Relaxed structures: R-3m KLaO2(0001) on P63/mmc WSe2(0001)

6 cells of KLaO2(0001) on 8 of WSe2(0001), with [1-100] along [11-20]; the film is strained by +2.9% and +2.9% in the plane and −2.0% along its normal. The learned potential PET-MAD placed the film on the substrate, for up to three pairs of terminations. DFT then relaxed up to 6 Å on each side of the interface, with the rest of the substrate held and the rest of the film rigid, and the same atoms of each slab alone.

The interface (18 K, 18 La, 36 O, 64 Se and 32 W atoms), relaxed in r2SCAN+rVV10:
168
Lattice="6.5986 0 0 0 11.4292 0 0 0 57.6" pbc="T T F"
Se 1.656 0.946 6.963
Se 4.955 0.946 6.963
Se 0.006 3.803 6.963
Se 3.306 3.803 6.963
Se 1.656 6.66 6.963
Se 4.955 6.66 6.963
Se 0.006 9.518 6.963
Se 3.306 9.518 6.963
W 0.004 1.898 8.627
W 3.303 1.898 8.627
W 1.653 4.755 8.627
W 4.953 4.755 8.627
W 0.004 7.613 8.627
W 3.303 7.613 8.627
W 1.653 10.47 8.627
W 4.953 10.47 8.627
Se 1.653 0.945 10.287
Se 4.953 0.945 10.287
Se 0.004 3.803 10.287
Se 3.303 3.803 10.287
Se 1.653 6.66 10.287
Se 4.953 6.66 10.287
Se 0.004 9.517 10.287
Se 3.303 9.517 10.287
Se 0 1.905 13.603
Se 3.299 1.905 13.603
Se 1.65 4.762 13.603
Se 4.949 4.762 13.603
Se 0 7.619 13.603
Se 3.299 7.619 13.603
Se 1.65 10.477 13.603
Se 4.949 10.477 13.603
W 1.65 0.952 15.269
W 4.949 0.952 15.269
W 0 3.81 15.269
W 3.299 3.81 15.269
W 1.65 6.667 15.269
W 4.949 6.667 15.269
W 0 9.524 15.269
W 3.299 9.524 15.269
Se 0 1.905 16.935
Se 3.299 1.905 16.935
Se 1.65 4.762 16.935
Se 4.949 4.762 16.935
Se 0 7.619 16.935
Se 3.299 7.619 16.935
Se 1.65 10.477 16.935
Se 4.949 10.477 16.935
Se 1.65 0.952 20.145
Se 4.949 0.952 20.145
Se 0 3.81 20.145
Se 3.299 3.81 20.145
Se 1.65 6.667 20.145
Se 4.949 6.667 20.145
Se 0 9.524 20.145
Se 3.299 9.524 20.145
W 0 1.905 21.811
W 3.299 1.905 21.811
W 1.65 4.762 21.811
W 4.949 4.762 21.811
W 0 7.619 21.811
W 3.299 7.619 21.811
W 1.65 10.477 21.811
W 4.949 10.477 21.811
Se 1.65 0.952 23.477
Se 4.949 0.952 23.477
Se 0 3.81 23.477
Se 3.299 3.81 23.477
Se 1.65 6.667 23.477
Se 4.949 6.667 23.477
Se 0 9.524 23.477
Se 3.299 9.524 23.477
Se 3.291 1.896 26.727
Se 6.592 1.899 26.733
Se 1.64 4.758 26.714
Se 4.935 4.758 26.72
Se 3.29 7.627 26.715
Se 6.596 7.622 26.722
Se 1.643 10.479 26.728
Se 4.939 10.477 26.735
W 1.648 0.947 28.403
W 4.936 0.954 28.403
W 3.278 3.801 28.389
W 6.595 3.815 28.388
W 1.653 6.659 28.386
W 4.933 6.673 28.38
W 3.284 9.52 28.4
W 6.598 9.527 28.396
Se 4.927 4.767 30.031
Se 0.001 7.605 30.036
Se 3.29 1.907 30.074
Se 6.595 1.915 30.056
Se 1.641 4.763 30.063
Se 3.292 7.614 30.063
Se 1.641 10.473 30.076
Se 4.939 10.468 30.062
K 5.733 0.664 33.125
K 5.707 8.331 33.143
K 5.858 4.472 33.156
O 0.293 2.564 34.674
O 0.288 6.404 34.669
O 0.271 10.203 34.671
O 3.827 0.671 34.885
O 3.847 4.484 34.872
O 3.819 8.301 34.895
La 1.557 0.675 35.758
La 1.575 4.485 35.777
La 1.555 8.295 35.758
La 4.832 2.579 35.995
La 4.832 6.389 35.993
La 4.822 10.203 36.015
O 2.562 2.59 36.996
O 2.559 6.378 36.996
O 2.552 10.202 37.003
O 5.997 0.678 37.099
O 6.008 4.485 37.087
O 5.998 8.292 37.097
K 3.74 0.675 38.897
K 0.441 2.58 38.897
K 3.74 4.485 38.897
K 0.441 6.39 38.897
K 3.74 8.294 38.897
K 0.441 10.199 38.897
O 1.541 0.675 40.765
O 4.84 2.58 40.765
O 1.541 4.485 40.765
O 4.84 6.39 40.765
O 1.541 8.294 40.765
O 4.84 10.199 40.765
La 5.941 0.675 41.917
La 2.641 2.58 41.917
La 5.941 4.485 41.917
La 2.641 6.39 41.917
La 5.941 8.294 41.917
La 2.641 10.199 41.917
O 3.74 0.674 43.069
O 0.441 2.579 43.069
O 3.74 4.484 43.069
O 0.441 6.389 43.069
O 3.74 8.294 43.069
O 0.441 10.199 43.069
K 1.541 0.675 44.938
K 4.84 2.58 44.938
K 1.541 4.485 44.938
K 4.84 6.39 44.938
K 1.541 8.294 44.938
K 4.84 10.199 44.938
O 5.888 0.672 46.758
O 2.714 2.576 46.827
O 5.888 4.481 46.758
O 2.714 6.385 46.827
O 5.888 8.291 46.758
O 2.714 10.195 46.827
La 0.457 2.578 47.853
La 0.457 6.388 47.853
La 0.457 10.198 47.853
La 3.724 0.672 48.062
La 3.724 4.481 48.062
La 3.724 8.291 48.062
O 1.467 0.671 48.978
O 1.467 4.48 48.978
O 1.467 8.29 48.978
O 4.974 2.579 49.175
O 4.974 6.389 49.175
O 4.974 10.198 49.175
K 6.104 0.676 50.702
K 6.104 4.486 50.702
K 6.104 8.295 50.702

The strained slab of R-3m KLaO2(0001) alone (18 K, 18 La and 36 O atoms), relaxed in r2SCAN+rVV10:
72
Lattice="6.5986 0 0 0 11.4292 0 0 0 30.72" pbc="T T F"
K 5.763 0.671 6.611
K 5.764 4.481 6.612
K 5.764 8.291 6.612
O 0.278 2.577 8.067
O 0.278 6.386 8.067
O 0.278 10.196 8.067
O 3.826 0.671 8.298
O 3.826 4.481 8.298
O 3.826 8.291 8.298
La 1.562 0.671 9.211
La 1.561 4.481 9.211
La 1.561 8.291 9.211
La 4.823 2.577 9.442
La 4.823 6.386 9.443
La 4.824 10.196 9.442
O 2.554 2.575 10.428
O 2.554 6.385 10.429
O 2.554 10.195 10.428
O 6.004 0.671 10.512
O 6.004 4.481 10.513
O 6.004 8.291 10.512
K 3.738 0.67 12.341
K 0.439 2.575 12.341
K 3.738 4.479 12.341
K 0.439 6.384 12.341
K 3.738 8.289 12.341
K 0.439 10.194 12.341
O 1.539 0.67 14.21
O 4.839 2.575 14.21
O 1.539 4.479 14.21
O 4.839 6.384 14.21
O 1.539 8.289 14.21
O 4.839 10.194 14.21
La 5.939 0.67 15.362
La 2.639 2.575 15.362
La 5.939 4.479 15.362
La 2.639 6.384 15.362
La 5.939 8.289 15.362
La 2.639 10.194 15.362
O 3.738 0.669 16.513
O 0.439 2.574 16.513
O 3.738 4.479 16.513
O 0.439 6.383 16.513
O 3.738 8.288 16.513
O 0.439 10.193 16.513
K 1.539 0.67 18.383
K 4.838 2.575 18.383
K 1.539 4.479 18.383
K 4.838 6.384 18.383
K 1.539 8.289 18.383
K 4.838 10.194 18.383
O 5.886 0.666 20.202
O 5.886 4.476 20.202
O 5.886 8.286 20.202
O 2.712 2.57 20.272
O 2.712 6.38 20.272
O 2.712 10.19 20.272
La 0.455 2.573 21.298
La 0.455 6.383 21.298
La 0.455 10.192 21.298
La 3.722 0.666 21.506
La 3.722 4.476 21.506
La 3.722 8.286 21.506
O 1.465 0.665 22.423
O 1.465 4.475 22.423
O 1.465 8.285 22.423
O 4.973 2.574 22.62
O 4.973 6.383 22.62
O 4.973 10.193 22.62
K 6.102 0.67 24.147
K 6.102 4.48 24.147
K 6.102 8.29 24.147
